Relaxed structures from a DFT study of interstitial Li at the 90° Shockley partial in Ge (Fd-3m)

They can include metastable forms and reference structures, such as a clean host or a free molecule. Learned potentials proposed many of the starting structures, and made any amorphous part.

The defect in the dipole's cell (Ge576Li), relaxed in r2SCAN:
577
Lattice="19.6782 -19.7375 0.0104 21.9969 19.7375 -0.0297 0 0 16.0607" pbc="T T T"
Ge 20.511 -16.854 0.015
Ge 22.791 -16.016 0.014
Ge 15.738 -13.56 0.014
Ge 22.697 -13.559 0.011
Ge 18.057 -12.733 0.016
Ge 24.975 -12.693 0.008
Ge 11.009 -10.292 0.016
Ge 18.022 -10.266 0.012
Ge 24.947 -10.251 0.004
Ge 20.344 -9.449 0.009
Ge 20.372 -6.986 0.009
Ge 27.265 -6.996 -0.004
Ge 15.73 -6.156 0.003
Ge 22.697 -6.164 0.005
Ge 29.573 -6.196 0.018
Ge 8.612 -6.142 0.006
Ge 29.604 -3.751 0.024
Ge 15.832 -3.687 0.002
Ge 22.8 -3.703 0.005
Ge 3.83 -2.877 0.017
Ge 18.204 -2.878 0.002
Ge 25.131 -2.879 -0.005
Ge 18.52 -0.426 0.008
Ge 1.135 0.417 0.029
Ge 35.532 2.822 -0.001
Ge 7.674 2.918 -0.006
Ge 21.15 2.871 -0.003
Ge 14.358 3.02 0.014
Ge 30.61 3.594 0.005
Ge 23.497 3.703 -0.005
Ge 37.832 3.713 -0.003
Ge 16.661 3.765 0.001
Ge 30.649 6.097 0.011
Ge 16.721 6.201 0.004
Ge 23.609 6.164 -0.005
Ge 33 6.938 -0.012
Ge 19.026 7.006 -0.004
Ge 25.95 6.976 -0.004
Ge 25.983 9.445 -0.007
Ge 12.159 9.457 -0.015
Ge 19.047 9.454 -0.001
Ge 14.458 10.253 0.022
Ge 21.351 10.28 -0.01
Ge 28.315 10.263 0.004
Ge 21.317 12.737 -0.013
Ge 28.29 12.741 -0.01
Ge 16.718 13.508 -0.014
Ge 23.62 13.564 -0.015
Ge 23.525 16.024 -0.016
Ge 18.895 16.832 -0.015
Ge 3.499 -0.414 0.08
Ge 7.95 0.451 0.069
Ge 14.433 12.685 0.056
Ge 31.916 -2.993 0.153
Ge 13.925 0.642 0.272
Ge 32.466 -0.645 0.669
Ge 11.605 0.65 1.3
Ge 34.79 -0.624 1.727
Ge 11.043 3.002 1.838
Ge 12.197 -6.08 1.943
Ge 12.233 -3.575 1.871
Ge 24.334 0.408 1.936
Ge 8.717 7.067 1.937
Ge 17.059 -16.853 2.015
Ge 19.351 -16.011 2.025
Ge 19.238 -13.554 2.02
Ge 26.126 -13.526 1.999
Ge 14.51 -12.788 2.02
Ge 21.54 -12.731 2.017
Ge 14.503 -10.291 2.011
Ge 21.502 -10.274 2.013
Ge 28.376 -10.249 1.982
Ge 16.842 -9.459 2.022
Ge 30.69 -9.497 2.002
Ge 9.838 -9.433 2.024
Ge 23.805 -9.441 2.014
Ge 30.681 -7.078 2.009
Ge 16.875 -6.979 2.022
Ge 23.828 -6.991 2.012
Ge 9.844 -6.924 2.009
Ge 19.219 -6.168 2.019
Ge 26.137 -6.176 2.005
Ge 5.033 -3.687 2.03
Ge 19.324 -3.701 2.021
Ge 26.222 -3.725 2.006
Ge 35.216 -3.017 2.013
Ge 21.673 -2.874 2.01
Ge 28.535 -2.932 2.044
Ge 7.354 -2.826 2.041
Ge 14.677 -2.814 1.988
Ge 28.748 -0.471 1.964
Ge 21.962 -0.42 1.989
Ge 17.492 0.425 2.037
Ge 39.383 0.423 1.975
Ge 4.268 2.887 2.014
Ge 17.719 2.882 2.012
Ge 24.653 2.86 1.99
Ge 34.184 3.545 1.996
Ge 27.047 3.649 1.985
Ge 20.04 3.706 2.008
Ge 6.512 3.77 1.98
Ge 13.272 3.898 1.995
Ge 27.127 6.13 1.993
Ge 34.162 6.071 2
Ge 20.147 6.163 2.004
Ge 13.299 6.303 2.009
Ge 29.487 6.925 2.035
Ge 15.609 7.034 2.012
Ge 22.466 6.995 2.001
Ge 29.507 9.431 2.009
Ge 15.612 9.461 2.024
Ge 22.5 9.457 2.001
Ge 17.904 10.279 2.006
Ge 24.821 10.28 1.999
Ge 17.866 12.723 2.005
Ge 24.796 12.747 1.996
Ge 20.154 13.551 1.997
Ge 27.116 13.581 1.999
Ge 20.057 16.001 1.986
Ge 22.334 16.845 1.991
Ge 22.028 19.307 2.001
Ge 32.969 -6.286 2.102
Ge 15.179 -0.384 2.082
Ge 4.672 0.436 2.086
Ge 31.677 2.781 2.091
Ge 32.954 -3.863 2.159
Ge 7.086 -0.355 2.194
Ge 31.038 0.344 2.377
Ge 11.743 -0.357 3.604
Ge 35.846 0.345 3.845
Li 33.261 1.136 3.8
Ge 11.129 -2.763 3.908
Ge 38.243 -0.456 3.942
Ge 27.641 0.387 3.948
Ge 9.889 3.854 3.86
Ge 9.873 6.277 3.92
Ge 20.519 -16.849 4.033
Ge 22.796 -16.008 4.032
Ge 15.732 -13.571 4.024
Ge 22.693 -13.558 4.025
Ge 18.055 -12.746 4.026
Ge 24.979 -12.728 4.018
Ge 11.007 -10.295 4.027
Ge 18.023 -10.279 4.023
Ge 24.938 -10.285 4.016
Ge 20.344 -9.459 4.022
Ge 27.231 -9.468 3.998
Ge 13.336 -9.425 4.011
Ge 20.374 -6.998 4.02
Ge 27.23 -7.041 4.011
Ge 13.351 -6.92 3.984
Ge 29.541 -6.313 4.014
Ge 22.693 -6.168 4.019
Ge 8.681 -6.055 4.028
Ge 15.713 -6.128 4.028
Ge 29.564 -3.909 4.029
Ge 36.333 -3.773 4.043
Ge 22.794 -3.711 4.014
Ge 15.788 -3.647 4.034
Ge 8.67 -3.533 4.019
Ge 3.8 -2.886 4.029
Ge 18.182 -2.862 4.031
Ge 25.116 -2.889 4.01
Ge 3.479 -0.422 4.035
Ge 25.332 -0.432 3.986
Ge 1.153 0.426 4.012
Ge 20.871 0.417 4.033
Ge 28.151 2.813 4.032
Ge 14.295 2.909 3.978
Ge 21.164 2.871 4.011
Ge 35.53 2.85 3.988
Ge 7.623 3.017 4.013
Ge 16.607 3.713 4.015
Ge 23.512 3.699 4
Ge 37.853 3.7 3.994
Ge 16.7 6.166 4.017
Ge 23.621 6.166 4.003
Ge 32.997 6.933 4.017
Ge 19.009 6.984 4.01
Ge 25.965 6.981 3.999
Ge 12.161 7.071 4.013
Ge 19.037 9.436 4.009
Ge 12.152 9.49 4.021
Ge 26.002 9.461 4
Ge 14.466 10.242 4.04
Ge 21.34 10.27 4.009
Ge 28.339 10.296 4.01
Ge 21.308 12.726 4.006
Ge 28.338 12.792 4
Ge 16.719 13.52 4.023
Ge 23.61 13.553 4.002
Ge 23.505 16.01 3.998
Ge 18.908 16.827 3.999
Ge 18.499 -0.41 4.085
Ge 14.036 0.448 4.06
Ge 30.645 6.089 4.076
Ge 14.449 12.664 4.076
Ge 31.796 -3.018 4.18
Ge 30.592 3.583 4.152
Ge 8.051 0.628 4.298
Ge 31.207 -0.675 4.728
Ge 10.361 0.64 5.338
Ge 28.889 -0.645 5.757
Ge 10.923 2.981 5.868
Ge 17.031 -16.861 6.047
Ge 19.332 -16.024 6.041
Ge 19.228 -13.564 6.039
Ge 26.124 -13.511 6.04
Ge 14.557 -12.738 6.034
Ge 21.532 -12.74 6.035
Ge 14.528 -10.259 6.016
Ge 21.493 -10.283 6.033
Ge 28.384 -10.26 6.001
Ge 23.796 -9.458 6.024
Ge 30.684 -9.464 6.038
Ge 9.836 -9.44 6.037
Ge 16.861 -9.445 6.029
Ge 16.889 -6.975 6.024
Ge 23.814 -7.01 6.027
Ge 30.677 -7.044 6.047
Ge 9.844 -6.935 6.031
Ge 19.231 -6.166 6.027
Ge 26.12 -6.207 6.019
Ge 12.192 -6.088 6.008
Ge 26.175 -3.77 6.022
Ge 5.016 -3.709 6.024
Ge 19.339 -3.705 6.025
Ge 12.22 -3.586 5.981
Ge 28.48 -3.028 6.01
Ge 21.685 -2.875 6.025
Ge 35.17 -2.928 6.029
Ge 7.318 -2.822 6.017
Ge 34.903 -0.459 5.961
Ge 21.979 -0.423 6.035
Ge 24.31 0.423 6.017
Ge 39.367 0.415 5.962
Ge 4.273 2.899 6.029
Ge 17.705 2.874 6.025
Ge 24.63 2.875 6.019
Ge 13.233 3.742 5.995
Ge 20.036 3.699 6.016
Ge 27.001 3.688 6.02
Ge 34.324 3.674 6.04
Ge 6.523 3.793 6.042
Ge 13.268 6.188 6.005
Ge 20.143 6.16 6.017
Ge 27.109 6.157 6.018
Ge 34.232 6.152 6.017
Ge 8.733 7.046 5.956
Ge 15.574 6.989 6.026
Ge 22.467 6.984 6.013
Ge 15.594 9.428 6.044
Ge 22.499 9.446 6.013
Ge 29.497 9.454 6.025
Ge 17.895 10.246 6.018
Ge 24.821 10.266 6.011
Ge 17.87 12.689 6.015
Ge 24.791 12.733 6.007
Ge 20.15 13.551 6.013
Ge 27.108 13.563 6.007
Ge 20.063 16.009 6.015
Ge 22.342 16.85 6.008
Ge 22.051 19.317 5.986
Ge 32.976 -6.272 6.088
Ge 32.952 -3.849 6.142
Ge 14.631 -2.813 6.067
Ge 6.805 -0.385 6.127
Ge 4.503 0.433 6.067
Ge 17.32 0.43 6.094
Ge 31.991 2.809 6.147
Ge 29.463 6.966 6.051
Ge 14.894 -0.346 6.199
Ge 32.597 0.373 6.464
Ge 10.228 -0.388 7.616
Ge 10.85 -2.8 7.914
Ge 27.936 0.347 7.863
Ge 36.04 0.388 7.936
Ge 9.89 3.842 7.909
Ge 20.511 -16.854 8.05
Ge 22.791 -16.016 8.045
Ge 15.739 -13.56 8.048
Ge 22.697 -13.559 8.042
Ge 18.057 -12.733 8.048
Ge 24.975 -12.693 8.038
Ge 11.009 -10.292 8.046
Ge 18.022 -10.266 8.043
Ge 24.947 -10.251 8.035
Ge 13.345 -9.45 8.026
Ge 20.344 -9.448 8.04
Ge 27.248 -9.435 8.009
Ge 13.376 -6.962 8
Ge 20.373 -6.986 8.04
Ge 27.265 -6.996 8.027
Ge 15.73 -6.156 8.034
Ge 22.697 -6.163 8.036
Ge 29.572 -6.196 8.049
Ge 8.612 -6.142 8.037
Ge 36.324 -3.798 8.014
Ge 8.527 -3.665 8.026
Ge 15.832 -3.687 8.033
Ge 22.801 -3.702 8.036
Ge 3.829 -2.877 8.049
Ge 18.204 -2.877 8.033
Ge 25.132 -2.879 8.028
Ge 18.52 -0.425 8.039
Ge 25.511 -0.434 7.96
Ge 38.342 -0.439 7.992
Ge 20.852 0.42 8.02
Ge 28.202 2.813 7.985
Ge 35.533 2.825 8.046
Ge 7.674 2.918 8.025
Ge 21.15 2.871 8.028
Ge 14.358 3.02 8.044
Ge 23.496 3.703 8.027
Ge 37.833 3.713 8.035
Ge 16.661 3.765 8.031
Ge 30.651 6.094 8.041
Ge 16.721 6.201 8.034
Ge 23.609 6.164 8.025
Ge 9.866 6.263 7.964
Ge 33 6.939 8.025
Ge 12.164 7.036 8.007
Ge 19.026 7.007 8.026
Ge 25.95 6.976 8.029
Ge 25.983 9.445 8.024
Ge 12.159 9.456 8.016
Ge 19.047 9.454 8.029
Ge 21.351 10.28 8.021
Ge 28.315 10.263 8.036
Ge 21.317 12.737 8.02
Ge 28.29 12.741 8.021
Ge 16.719 13.504 8.014
Ge 23.62 13.563 8.016
Ge 23.524 16.024 8.017
Ge 18.895 16.832 8.017
Ge 29.603 -3.751 8.06
Ge 3.499 -0.414 8.113
Ge 1.135 0.417 8.067
Ge 7.95 0.451 8.1
Ge 30.611 3.591 8.08
Ge 14.458 10.253 8.052
Ge 14.432 12.685 8.087
Ge 31.916 -3 8.185
Ge 13.925 0.642 8.302
Ge 32.487 -0.669 8.741
Ge 11.605 0.65 9.331
Ge 34.801 -0.635 9.764
Ge 12.233 -3.575 9.902
Ge 11.043 3.002 9.869
Ge 26.125 -13.526 10.03
Ge 21.539 -12.73 10.047
Ge 14.504 -10.292 10.042
Ge 21.503 -10.274 10.044
Ge 28.376 -10.249 10.013
Ge 30.69 -9.497 10.032
Ge 23.806 -9.44 10.045
Ge 30.681 -7.078 10.04
Ge 23.831 -6.989 10.043
Ge 9.844 -6.925 10.04
Ge 19.219 -6.167 10.049
Ge 26.14 -6.172 10.036
Ge 12.197 -6.08 9.974
Ge 26.23 -3.719 10.037
Ge 35.222 -3.024 10.042
Ge 21.673 -2.874 10.041
Ge 14.676 -2.814 10.019
Ge 28.8 -0.456 9.995
Ge 21.964 -0.419 10.02
Ge 24.335 0.408 9.969
Ge 39.369 0.42 10.022
Ge 4.268 2.887 10.046
Ge 17.719 2.882 10.043
Ge 24.655 2.86 10.021
Ge 34.175 3.539 10.038
Ge 27.049 3.648 10.019
Ge 20.04 3.707 10.039
Ge 6.512 3.77 10.01
Ge 13.272 3.898 10.025
Ge 27.128 6.129 10.024
Ge 34.165 6.059 10.027
Ge 20.146 6.164 10.034
Ge 13.299 6.303 10.039
Ge 15.609 7.035 10.042
Ge 22.466 6.995 10.032
Ge 8.717 7.067 9.967
Ge 29.508 9.429 10.04
Ge 22.5 9.457 10.032
Ge 17.903 10.28 10.037
Ge 24.821 10.28 10.03
Ge 17.866 12.723 10.036
Ge 24.796 12.747 10.028
Ge 20.152 13.554 10.029
Ge 27.115 13.581 10.029
Ge 20.053 16.004 10.023
Ge 22.33 16.846 10.022
Ge 22.018 19.308 10.033
Ge 17.053 -16.854 10.058
Ge 19.345 -16.013 10.057
Ge 19.237 -13.556 10.052
Ge 14.508 -12.788 10.054
Ge 16.842 -9.459 10.053
Ge 9.838 -9.434 10.055
Ge 16.875 -6.98 10.053
Ge 32.969 -6.287 10.134
Ge 5.033 -3.688 10.062
Ge 19.325 -3.701 10.051
Ge 28.541 -2.916 10.076
Ge 7.354 -2.826 10.072
Ge 15.178 -0.384 10.113
Ge 4.672 0.436 10.119
Ge 17.491 0.426 10.068
Ge 31.718 2.761 10.142
Ge 29.489 6.924 10.066
Ge 15.611 9.461 10.055
Ge 32.957 -3.864 10.195
Ge 7.086 -0.355 10.225
Ge 31.09 0.358 10.448
Ge 11.743 -0.356 11.634
Ge 11.129 -2.763 11.938
Ge 35.766 0.355 11.866
Ge 9.889 3.854 11.89
Ge 24.979 -12.728 12.048
Ge 24.939 -10.285 12.047
Ge 27.231 -9.467 12.029
Ge 13.335 -9.425 12.041
Ge 27.232 -7.04 12.04
Ge 13.351 -6.921 12.014
Ge 29.542 -6.31 12.044
Ge 22.694 -6.167 12.049
Ge 22.797 -3.71 12.044
Ge 8.67 -3.534 12.05
Ge 25.118 -2.886 12.04
Ge 25.345 -0.43 12.014
Ge 38.178 -0.441 11.971
Ge 1.148 0.425 12.043
Ge 27.658 0.382 11.971
Ge 35.495 2.827 12.013
Ge 14.295 2.909 12.009
Ge 21.164 2.871 12.041
Ge 7.624 3.017 12.044
Ge 16.606 3.713 12.046
Ge 23.512 3.699 12.03
Ge 37.815 3.689 12.024
Ge 16.699 6.166 12.048
Ge 23.621 6.166 12.033
Ge 9.873 6.277 11.951
Ge 32.998 6.929 12.043
Ge 19.008 6.986 12.04
Ge 25.966 6.981 12.029
Ge 12.16 7.071 12.044
Ge 19.036 9.437 12.04
Ge 26.002 9.46 12.031
Ge 21.339 10.271 12.04
Ge 28.339 10.296 12.04
Ge 21.306 12.727 12.037
Ge 28.338 12.792 12.03
Ge 23.608 13.554 12.033
Ge 23.503 16.011 12.029
Ge 18.901 16.846 12.03
Ge 20.516 -16.85 12.064
Ge 22.795 -16.009 12.063
Ge 15.731 -13.58 12.054
Ge 22.692 -13.559 12.055
Ge 18.05 -12.747 12.057
Ge 11.007 -10.3 12.057
Ge 18.022 -10.281 12.053
Ge 20.344 -9.459 12.052
Ge 20.374 -6.997 12.05
Ge 8.681 -6.055 12.059
Ge 15.712 -6.128 12.058
Ge 29.569 -3.905 12.057
Ge 36.336 -3.775 12.076
Ge 15.787 -3.647 12.064
Ge 3.799 -2.885 12.059
Ge 18.181 -2.862 12.061
Ge 3.476 -0.422 12.066
Ge 18.499 -0.41 12.115
Ge 14.036 0.448 12.091
Ge 20.871 0.417 12.063
Ge 28.162 2.811 12.061
Ge 30.646 6.083 12.105
Ge 12.152 9.489 12.052
Ge 14.465 10.243 12.071
Ge 14.449 12.664 12.107
Ge 16.718 13.52 12.055
Ge 31.798 -3.008 12.213
Ge 30.603 3.579 12.173
Ge 8.052 0.628 12.329
Ge 31.236 -0.656 12.749
Ge 10.362 0.64 13.369
Ge 28.915 -0.648 13.778
Ge 10.923 2.981 13.898
Ge 14.528 -10.26 14.045
Ge 28.384 -10.259 14.031
Ge 26.119 -6.206 14.049
Ge 12.192 -6.088 14.039
Ge 12.22 -3.586 14.011
Ge 28.48 -3.025 14.037
Ge 7.318 -2.822 14.047
Ge 34.895 -0.457 13.987
Ge 24.314 0.423 14.042
Ge 39.351 0.411 13.976
Ge 24.633 2.875 14.048
Ge 13.233 3.743 14.026
Ge 20.036 3.699 14.046
Ge 27.005 3.687 14.045
Ge 34.233 6.146 14.045
Ge 13.268 6.188 14.035
Ge 20.143 6.16 14.047
Ge 27.111 6.156 14.048
Ge 8.733 7.046 13.986
Ge 22.467 6.984 14.042
Ge 22.499 9.446 14.043
Ge 17.895 10.248 14.05
Ge 24.821 10.266 14.04
Ge 17.869 12.691 14.048
Ge 24.791 12.733 14.036
Ge 20.148 13.555 14.043
Ge 27.108 13.563 14.037
Ge 20.059 16.012 14.04
Ge 22.339 16.851 14.038
Ge 22.039 19.318 14.014
Ge 17.023 -16.862 14.065
Ge 19.325 -16.026 14.069
Ge 19.226 -13.566 14.067
Ge 26.124 -13.511 14.07
Ge 14.555 -12.738 14.06
Ge 21.53 -12.741 14.065
Ge 21.492 -10.284 14.062
Ge 23.796 -9.458 14.054
Ge 30.683 -9.463 14.068
Ge 9.837 -9.442 14.066
Ge 16.861 -9.445 14.058
Ge 16.889 -6.975 14.054
Ge 23.814 -7.01 14.056
Ge 30.677 -7.043 14.076
Ge 9.844 -6.936 14.062
Ge 32.976 -6.27 14.12
Ge 19.231 -6.166 14.057
Ge 26.177 -3.771 14.051
Ge 5.016 -3.709 14.054
Ge 19.339 -3.705 14.055
Ge 21.685 -2.874 14.054
Ge 35.17 -2.924 14.06
Ge 14.631 -2.813 14.097
Ge 21.981 -0.423 14.063
Ge 4.503 0.433 14.096
Ge 17.319 0.43 14.124
Ge 4.273 2.899 14.058
Ge 17.704 2.874 14.055
Ge 34.318 3.67 14.055
Ge 6.523 3.793 14.072
Ge 15.574 6.989 14.057
Ge 29.464 6.965 14.077
Ge 15.594 9.428 14.074
Ge 29.498 9.454 14.055
Ge 32.953 -3.848 14.172
Ge 6.805 -0.385 14.157
Ge 14.894 -0.346 14.23
Ge 31.998 2.798 14.153
Ge 32.619 0.389 14.456
Ge 10.228 -0.388 15.646
Ge 10.85 -2.8 15.944
Ge 27.937 0.343 15.874
Ge 9.891 3.842 15.939
Ge 27.248 -9.435 16.04
Ge 13.376 -6.962 16.03
Ge 36.322 -3.793 16.044
Ge 25.511 -0.435 15.987
Ge 38.341 -0.439 16.017
Ge 20.853 0.419 16.048
Ge 36.039 0.386 15.958
Ge 28.201 2.811 16.014
Ge 9.866 6.263 15.995
Ge 12.165 7.036 16.038
Ge 13.345 -9.45 16.055
Ge 8.528 -3.665 16.056
